Relaxed surfaces of SrCu4As2 (R-3m)

Miller indices refer to the conventional cell with roughly a = 4.2 Å, c = 23.5 Å. A slab's termination, or an adsorbate's site, needn't be the most stable one. Unless it was free, the lattice is the bulk crystal's, which may come from another functional.

A (10-17) slab (6 As, 12 Cu and 3 Sr atoms), relaxed in r2SCAN:
21
Lattice="4.1595 0 0 -2.0798 11.5121 0 0 0 21.6385" pbc="T T F"
As 2.08 0.973 7.697
Sr 2.08 10.084 8.1
Cu 0 1.975 8.352
Cu 2.08 3.384 8.54
Cu 2.08 6.152 8.55
Cu 0 4.922 8.712
As 0 7.416 8.744
As 0 3.367 10.444
Cu 2.08 7.438 10.629
Cu 2.08 4.673 10.727
Sr 2.08 0.992 10.819
Cu 0 8.822 10.912
Cu 0 6.057 11.009
As 2.08 10.128 11.195
As 2.08 6.08 12.895
Cu 2.08 8.573 12.926
Cu 0 7.344 13.088
Cu 0 10.112 13.098
Cu 0 0.009 13.287
Sr 0 3.412 13.539
As 2.08 1.011 13.942

A (10-17) slab with H added as an adsorbate (12 As, 24 Cu, 1 H and 6 Sr atoms), relaxed in r2SCAN with the first 24 atoms held:
43
Lattice="8.319 0 0 -2.0798 11.5121 0 0 0 21.6385" pbc="T T F"
As 2.08 0.973 6.447
As 6.239 0.973 6.447
Sr 2.08 10.084 6.85
Sr 6.239 10.084 6.85
Cu 0 1.975 7.102
Cu 4.16 1.975 7.102
Cu 2.08 3.384 7.29
Cu 6.239 3.384 7.29
Cu 2.08 6.152 7.3
Cu 6.239 6.152 7.3
Cu 0 4.922 7.462
Cu 4.16 4.922 7.462
As 0 7.416 7.494
As 4.16 7.416 7.494
As 0 3.367 9.194
As 4.16 3.367 9.194
Cu 2.08 7.438 9.379
Cu 6.239 7.438 9.379
Cu 2.08 4.673 9.477
Cu 6.239 4.673 9.477
Sr 2.08 0.992 9.569
Sr 6.239 0.992 9.569
Cu 0 6.057 9.759
Cu 4.16 6.057 9.759
Cu 0.003 8.861 9.557
Cu 4.183 8.851 9.577
As 2.103 10.078 9.969
As 6.272 10.124 9.961
As 1.881 6.028 11.604
As 5.995 6.087 11.629
Cu 5.972 8.561 11.674
Cu 3.858 7.398 11.767
Cu 1.759 8.602 11.795
Cu 3.945 10.123 11.826
Cu -0.263 7.289 11.903
Cu -0.234 10.128 11.949
Cu 3.99 0.043 12.025
Cu 8.134 0.034 12.028
Sr -0.146 3.432 12.289
Sr 4.005 3.432 12.279
As 1.915 1.038 12.68
As 6.078 1.033 12.678
H 0.271 8.699 12.688

A (10-17) slab with H added as an adsorbate (12 As, 24 Cu, 1 H and 6 Sr atoms), relaxed in r2SCAN with the first 24 atoms held:
43
Lattice="8.319 0 0 -2.0798 11.5121 0 0 0 21.6385" pbc="T T F"
As 2.08 0.973 6.447
As 6.239 0.973 6.447
Sr 2.08 10.084 6.85
Sr 6.239 10.084 6.85
Cu 0 1.975 7.102
Cu 4.16 1.975 7.102
Cu 2.08 3.384 7.29
Cu 6.239 3.384 7.29
Cu 2.08 6.152 7.3
Cu 6.239 6.152 7.3
Cu 0 4.922 7.462
Cu 4.16 4.922 7.462
As 0 7.416 7.494
As 4.16 7.416 7.494
As 0 3.367 9.194
As 4.16 3.367 9.194
Cu 2.08 7.438 9.379
Cu 6.239 7.438 9.379
Cu 2.08 4.673 9.477
Cu 6.239 4.673 9.477
Sr 2.08 0.992 9.569
Sr 6.239 0.992 9.569
Cu 0 6.057 9.759
Cu 4.16 6.057 9.759
Cu 0 8.834 9.621
Cu 4.159 8.842 9.652
As 2.073 10.143 9.934
As 6.247 10.143 9.93
As 2.067 6.085 11.656
As 6.231 6.1 11.655
Cu 2.074 8.579 11.674
Cu 6.222 8.586 11.675
Cu -0.01 7.362 11.829
Cu 4.147 7.353 11.832
Cu -0.007 10.047 11.826
Cu 4.147 10.086 11.857
Cu 2.111 11.507 12.039
Cu 6.191 11.498 12.037
Sr 4.21 3.549 12.229
Sr -0.067 3.551 12.228
As 2.069 0.992 12.666
As 6.234 1.065 12.68
H 2.063 0.929 14.175

A (10-17) slab with CO added as an adsorbate (12 As, 1 C, 24 Cu, 1 O and 6 Sr atoms), relaxed in r2SCAN with the first 24 atoms held:
44
Lattice="8.319 0 0 -2.0798 11.5121 0 0 0 21.6385" pbc="T T F"
As 2.08 0.973 6.447
As 6.239 0.973 6.447
Sr 2.08 10.084 6.85
Sr 6.239 10.084 6.85
Cu 0 1.975 7.102
Cu 4.16 1.975 7.102
Cu 2.08 3.384 7.29
Cu 6.239 3.384 7.29
Cu 2.08 6.152 7.3
Cu 6.239 6.152 7.3
Cu 0 4.922 7.462
Cu 4.16 4.922 7.462
As 0 7.416 7.494
As 4.16 7.416 7.494
As 0 3.367 9.194
As 4.16 3.367 9.194
Cu 2.08 7.438 9.379
Cu 6.239 7.438 9.379
Cu 2.08 4.673 9.477
Cu 6.239 4.673 9.477
Sr 2.08 0.992 9.569
Sr 6.239 0.992 9.569
Cu 0 6.057 9.759
Cu 4.16 6.057 9.759
Cu 4.188 8.835 9.595
Cu 0.009 8.852 9.552
As 2.097 10.058 10.008
As 6.294 10.113 9.967
As 1.804 6.012 11.627
As 5.899 6.079 11.662
Cu 5.884 8.547 11.664
Cu 3.783 7.363 11.794
Cu 1.676 8.538 11.791
Cu 3.884 10.137 11.834
Cu -0.347 7.223 11.918
Cu -0.255 10.158 11.947
Cu 8.091 0.026 12.032
Cu 3.946 0.087 12.029
Sr -0.201 3.42 12.289
Sr 3.966 3.427 12.282
As 6.04 1.031 12.682
As 1.863 1.06 12.684
C 0.191 8.75 13.206
O 0.21 8.62 14.366

A (10-17) slab with CO added as an adsorbate (12 As, 1 C, 24 Cu, 1 O and 6 Sr atoms), relaxed in r2SCAN with the first 24 atoms held:
44
Lattice="8.319 0 0 -2.0798 11.5121 0 0 0 21.6385" pbc="T T F"
As 2.08 0.973 6.447
As 6.239 0.973 6.447
Sr 2.08 10.084 6.85
Sr 6.239 10.084 6.85
Cu 0 1.975 7.102
Cu 4.16 1.975 7.102
Cu 2.08 3.384 7.29
Cu 6.239 3.384 7.29
Cu 2.08 6.152 7.3
Cu 6.239 6.152 7.3
Cu 0 4.922 7.462
Cu 4.16 4.922 7.462
As 0 7.416 7.494
As 4.16 7.416 7.494
As 0 3.367 9.194
As 4.16 3.367 9.194
Cu 2.08 7.438 9.379
Cu 6.239 7.438 9.379
Cu 2.08 4.673 9.477
Cu 6.239 4.673 9.477
Sr 2.08 0.992 9.569
Sr 6.239 0.992 9.569
Cu 0 6.057 9.759
Cu 4.16 6.057 9.759
Cu -0.019 8.835 9.627
Cu 4.178 8.835 9.626
As 2.079 10.03 10.004
As 6.239 10.155 9.974
As 2.086 6.071 11.591
As 6.242 6.116 11.632
Cu 6.244 8.558 11.676
Cu 0.057 7.391 11.792
Cu 4.112 7.394 11.793
Cu -0.047 10.164 11.82
Cu 4.213 10.162 11.82
Cu 4.163 0.07 12.028
Cu 0.002 0.089 12.054
Cu 2.084 8.799 12.095
Sr 0.008 3.468 12.28
Sr 4.156 3.458 12.278
As 2.085 1.068 12.681
As 6.239 1.069 12.681
C 2.056 9.036 13.904
O 2.041 9.11 15.041

A (10-17) slab (12 As, 24 Cu and 6 Sr atoms), relaxed in r2SCAN with the first 24 atoms held:
42
Lattice="8.319 0 0 -2.0798 11.5121 0 0 0 21.6385" pbc="T T F"
As 2.08 0.973 6.447
As 6.239 0.973 6.447
Sr 2.08 10.084 6.85
Sr 6.239 10.084 6.85
Cu 0 1.975 7.102
Cu 4.16 1.975 7.102
Cu 2.08 3.384 7.29
Cu 6.239 3.384 7.29
Cu 2.08 6.152 7.3
Cu 6.239 6.152 7.3
Cu 0 4.922 7.462
Cu 4.16 4.922 7.462
As 0 7.416 7.494
As 4.16 7.416 7.494
As 0 3.367 9.194
As 4.16 3.367 9.194
Cu 2.08 7.438 9.379
Cu 6.239 7.438 9.379
Cu 2.08 4.673 9.477
Cu 6.239 4.673 9.477
Sr 2.08 0.992 9.569
Sr 6.239 0.992 9.569
Cu 0 6.057 9.759
Cu 4.16 6.057 9.759
Cu 0.002 8.826 9.652
Cu 4.161 8.826 9.651
As 2.088 10.124 9.943
As 6.247 10.124 9.944
As 1.928 6.088 11.648
As 6.087 6.087 11.649
Cu 1.911 8.576 11.674
Cu 6.071 8.576 11.675
Cu -0.168 7.344 11.83
Cu 3.992 7.344 11.83
Cu -0.135 10.118 11.842
Cu 4.025 10.118 11.841
Cu 4.041 0.007 12.047
Cu 8.201 0.007 12.046
Sr -0.1 3.41 12.29
Sr 4.06 3.409 12.288
As 1.971 1.013 12.688
As 6.13 1.012 12.688

A (10-17) slab (12 As, 24 Cu and 6 Sr atoms), relaxed in HSE06+D4 with the first 24 atoms held:
42
Lattice="8.319 0 0 -2.0798 11.5121 0 0 0 21.6385" pbc="T T F"
As 2.08 0.973 6.447
As 6.239 0.973 6.447
Sr 2.08 10.084 6.85
Sr 6.239 10.084 6.85
Cu 0 1.975 7.102
Cu 4.16 1.975 7.102
Cu 2.08 3.384 7.29
Cu 6.239 3.384 7.29
Cu 2.08 6.152 7.3
Cu 6.239 6.152 7.3
Cu 0 4.922 7.462
Cu 4.16 4.922 7.462
As 0 7.416 7.494
As 4.16 7.416 7.494
As 0 3.367 9.194
As 4.16 3.367 9.194
Cu 2.08 7.438 9.379
Cu 6.239 7.438 9.379
Cu 2.08 4.673 9.477
Cu 6.239 4.673 9.477
Sr 2.08 0.992 9.569
Sr 6.239 0.992 9.569
Cu 0 6.057 9.759
Cu 4.16 6.057 9.759
Cu -0.001 8.822 9.64
Cu 4.159 8.822 9.64
As 2.081 10.127 10.007
As 6.24 10.127 10.007
As 2.041 6.066 11.65
As 6.201 6.066 11.65
Cu 2.041 8.503 11.654
Cu 6.2 8.503 11.654
Cu -0.022 10.269 11.742
Cu 4.138 10.269 11.742
Cu -0.041 7.199 11.926
Cu 4.119 7.199 11.926
Cu -0.02 0.137 12.031
Cu 4.14 0.137 12.031
Sr -0.018 3.458 12.332
Sr 4.142 3.458 12.332
As 2.061 1.134 12.667
As 6.221 1.134 12.667

A (10-17) slab with H added as an adsorbate (12 As, 24 Cu, 1 H and 6 Sr atoms), relaxed in HSE06+D4 with the first 24 atoms held:
43
Lattice="8.319 0 0 -2.0798 11.5121 0 0 0 21.6385" pbc="T T F"
As 2.08 0.973 6.447
As 6.239 0.973 6.447
Sr 2.08 10.084 6.85
Sr 6.239 10.084 6.85
Cu 0 1.975 7.102
Cu 4.16 1.975 7.102
Cu 2.08 3.384 7.29
Cu 6.239 3.384 7.29
Cu 2.08 6.152 7.3
Cu 6.239 6.152 7.3
Cu 0 4.922 7.462
Cu 4.16 4.922 7.462
As 0 7.416 7.494
As 4.16 7.416 7.494
As 0 3.367 9.194
As 4.16 3.367 9.194
Cu 2.08 7.438 9.379
Cu 6.239 7.438 9.379
Cu 2.08 4.673 9.477
Cu 6.239 4.673 9.477
Sr 2.08 0.992 9.569
Sr 6.239 0.992 9.569
Cu 0 6.057 9.759
Cu 4.16 6.057 9.759
Cu 0.002 8.87 9.57
Cu 4.173 8.851 9.571
As 2.107 10.087 10.002
As 6.244 10.131 9.998
As 1.961 6.022 11.587
As 6.065 6.077 11.608
Cu 6.13 8.519 11.688
Cu 4.067 10.238 11.733
Cu 3.956 7.334 11.825
Cu 1.784 8.546 11.77
Cu -0.13 10.207 11.877
Cu 4.075 0.13 11.992
Cu 8.232 0.144 12.003
Cu -0.169 7.159 12.015
Sr -0.072 3.463 12.339
Sr 4.074 3.487 12.311
As 2.004 1.145 12.644
H 0.217 8.705 12.625
As 6.158 1.131 12.653
